Relaxed surfaces of PrIn2Bi (P4/mmm)

Miller indices refer to the conventional cell with roughly a = 4.8 Å, c = 5.0 Å. A slab's termination, or an adsorbate's site, needn't be the most stable one. Unless it was free, the lattice is the bulk crystal's, which may come from another functional.

A (111) slab (6 Bi, 12 In and 6 Pr atoms), relaxed in r2SCAN:
24
Lattice="6.8536 0 0 3.506 5.889 0 0 0 29.4927" pbc="T T F"
Bi 8.233 4.68 7.542
In 6.74 1.75 7.716
In 4.951 4.897 7.716
Pr 3.378 1.92 7.969
Bi 1.702 0.967 10.545
In 5.25 0.998 10.529
In 3.543 4 10.529
Pr 7.05 4.007 10.667
Bi 5.281 3.002 13.31
Pr 0.171 0.097 13.377
In 3.582 0.063 13.385
In 1.887 3.046 13.385
Pr 3.651 2.076 16.116
In 7.094 2.11 16.107
In 5.442 5.016 16.107
Bi 8.901 5.06 16.182
Pr 7.133 4.055 18.825
Bi 2.121 1.206 18.948
In 5.427 1.175 18.964
In 3.786 4.062 18.964
Pr 0.444 0.253 21.524
In 3.936 0.423 21.777
In 2.377 3.165 21.777
Bi 5.95 3.382 21.951

A (001) slab (3 Bi, 6 In and 3 Pr atoms), relaxed in r2SCAN with the first 4 atoms held:
12
Lattice="4.7899 0 0 0 4.7899 0 0 0 27.8148" pbc="T T F"
Pr 0 0 12.682
Bi 2.395 2.395 12.682
In 2.395 0 15.133
In 0 2.395 15.133
Bi 2.395 2.395 7.63
Pr 0 0 8.007
In 2.395 0 10.245
In 0 2.395 10.245
Pr 0 0 17.406
Bi 2.395 2.395 17.904
In 2.395 0 20.363
In 0 2.395 20.363

A (101) slab (10 Bi, 20 In and 10 Pr atoms), relaxed in r2SCAN:
40
Lattice="6.8536 0 0 0 9.5799 0 0 0 32.6895" pbc="T T F"
In 6.363 0 7.857
Pr 2.991 0 8.157
Bi 1.28 2.428 9.237
Bi 1.28 7.151 9.237
In 4.933 2.348 9.553
In 4.933 7.232 9.553
In 3.464 4.79 10.823
Pr 0.111 4.79 11.217
In 3.497 0 11.32
Pr 0.219 0 11.454
In 1.898 2.445 12.872
Bi 5.237 2.393 12.856
In 1.898 7.135 12.872
Bi 5.237 7.187 12.856
In 0.261 4.79 14.61
Pr 3.697 4.79 14.594
In 0.201 0 14.725
Pr 3.646 0 14.692
Bi 1.99 2.395 16.345
In 5.417 2.395 16.345
Bi 1.99 7.185 16.345
In 5.417 7.185 16.345
Pr 0.335 4.79 17.998
In 3.78 4.79 17.965
Pr 0.284 0 18.096
In 3.72 0 18.079
In 2.083 2.345 19.818
Bi 5.598 2.397 19.834
In 2.083 7.235 19.818
Bi 5.598 7.183 19.834
Pr 3.762 4.79 21.236
In 0.484 4.79 21.369
Pr 3.87 0 21.472
In 0.517 0 21.866
In 5.901 2.442 23.136
In 5.901 7.138 23.136
Bi 2.701 2.362 23.452
Bi 2.701 7.218 23.452
Pr 0.99 4.79 24.533
In 4.472 4.79 24.832

A (110) slab (10 Bi, 20 In and 10 Pr atoms), relaxed in r2SCAN:
40
Lattice="6.774 0 0 0 9.8038 0 0 0 32.495" pbc="T T F"
In 1.896 7.353 8.123
In 4.878 7.353 8.123
Bi 3.387 0.172 9.273
Bi 3.387 4.73 9.273
Pr 0 5.033 9.693
Pr 0 9.672 9.693
In 1.698 2.451 11.119
In 5.076 2.451 11.119
In 1.793 7.353 11.288
In 4.981 7.353 11.288
Pr 3.387 0.012 12.877
Bi 0 4.923 12.899
Pr 3.387 4.89 12.877
Bi 0 9.782 12.899
In 1.708 2.451 14.546
In 5.066 2.451 14.546
In 1.723 7.353 14.615
In 5.051 7.353 14.615
Pr 0 0 16.248
Bi 3.387 0 16.248
Pr 0 4.902 16.248
Bi 3.387 4.902 16.248
In 1.723 2.451 17.88
In 5.051 2.451 17.88
In 1.708 7.353 17.949
In 5.066 7.353 17.949
Bi 0 0.022 19.596
Bi 0 4.88 19.596
Pr 3.387 4.914 19.618
Pr 3.387 9.792 19.618
In 1.793 2.451 21.207
In 4.981 2.451 21.207
In 1.698 7.353 21.376
In 5.076 7.353 21.376
Pr 0 0.132 22.802
Pr 0 4.77 22.802
Bi 3.387 5.073 23.222
Bi 3.387 9.632 23.222
In 1.896 2.451 24.372
In 4.878 2.451 24.372
